Relaxed structures: P213 CoSi(110) on I4/mmm TiH2(112)

1 cell of CoSi(110) on 2 of TiH2(112), with [001] along [1-10]; the film is strained by +3.2% and −0.7% in the plane and −0.7% along its normal. The learned potential PET-MAD placed the film on the substrate, for up to three pairs of terminations. DFT then relaxed up to 6 Å on each side of the interface, with the rest of the substrate held and the rest of the film rigid, and the same atoms of each slab alone.

The interface (16 Co, 28 H, 16 Si and 14 Ti atoms), relaxed in r2SCAN+rVV10:
74
Lattice="0 4.5169 0 -6.1459 0 0 0 0 35.84" pbc="T T F"
H -4.085 1.082 6.787
H -1.012 1.082 6.787
H -4.082 3.429 6.788
H -1.009 3.429 6.788
Ti -5.615 4.515 7.201
Ti -2.542 4.515 7.201
Ti -4.105 2.256 8.345
Ti -1.032 2.256 8.345
H -5.641 1.2 8.5
H -2.568 1.2 8.5
H -5.641 3.314 8.5
H -2.568 3.314 8.5
H -4.151 1.142 9.927
H -1.078 1.142 9.927
H -4.152 3.369 9.926
H -1.079 3.369 9.926
Ti -5.686 4.516 9.953
Ti -2.613 4.516 9.953
H -5.776 1.129 11.453
H -2.703 1.129 11.453
Ti -4.239 2.258 11.453
Ti -1.166 2.258 11.453
H -5.776 3.388 11.453
H -2.703 3.388 11.453
Ti -5.844 0.002 12.959
Ti -2.785 0.019 12.969
H -4.312 1.144 13.017
H -1.226 1.132 12.985
H -4.301 3.386 13.017
H -1.236 3.402 12.979
H -5.864 1.125 14.545
H -2.818 1.159 14.536
Ti -1.278 2.272 14.522
H -5.885 3.384 14.514
Ti -4.346 2.283 14.591
H -2.8 3.439 14.55
H -4.335 3.57 15.88
H -1.223 1.177 16.009
H -1.338 3.405 15.984
Ti -2.724 0.136 16.131
Ti -5.982 4.458 16.076
H -4.377 1.071 16.232
Si -3.804 2.922 17.498
Si -0.26 2.151 17.905
Co -4.53 0.838 17.956
Co -0.751 4.324 18.512
Co -2.301 2.069 18.865
Si -2.867 4.404 19.364
Co -4.758 3.026 19.512
Si -5.414 0.706 20.053
Si -0.807 2.982 20.407
Co -1.437 0.754 20.987
Si -3.282 2.13 21.008
Co -3.869 4.331 21.627
Co -5.405 2.083 21.891
Co -1.69 3.034 22.52
Si -5.982 4.392 22.514
Si -2.329 0.715 23.107
Si -3.87 2.972 23.485
Co -4.523 0.782 24.047
Si -0.216 2.142 24.065
Co -0.794 4.334 24.684
Co -2.335 2.071 24.926
Co -4.744 3.044 25.571
Si -2.924 4.397 25.587
Si -5.376 0.717 26.165
Si -0.807 2.968 26.518
Co -1.454 0.779 27.023
Si -3.333 2.154 27.268
Co -3.845 4.364 27.769
Co -5.476 2.045 27.948
Co -1.678 3.063 28.577
Si -5.96 4.344 28.575
Si -2.2 0.783 29.142

The strained slab of P213 CoSi(110) alone (16 Co and 16 Si atoms), relaxed in r2SCAN+rVV10:
32
Lattice="0 4.5169 0 -6.1459 0 0 0 0 25.6" pbc="T T F"
Si -4.049 3.084 6.91
Co -4.564 0.849 7.493
Si -0.295 2.119 7.455
Co -0.757 4.33 8.117
Co -2.401 2.144 8.288
Si -2.901 4.46 8.817
Co -4.787 3.081 9.046
Si -5.436 0.759 9.553
Si -0.86 3.011 9.908
Co -1.488 0.827 10.502
Si -3.317 2.176 10.491
Co -3.902 4.369 11.141
Co -5.444 2.126 11.401
Co -1.718 3.083 12.021
Si -6.016 4.44 12.017
Si -2.365 0.757 12.614
Si -3.905 3.014 12.993
Co -4.559 0.824 13.554
Si -0.252 2.184 13.572
Co -0.829 4.376 14.192
Co -2.371 2.112 14.434
Co -4.78 3.086 15.078
Si -2.959 4.439 15.094
Si -5.411 0.759 15.672
Si -0.843 3.01 16.026
Co -1.49 0.821 16.53
Si -3.369 2.196 16.775
Co -3.881 4.406 17.276
Co -5.511 2.087 17.455
Co -1.714 3.105 18.084
Si -5.996 4.386 18.083
Si -2.236 0.825 18.649
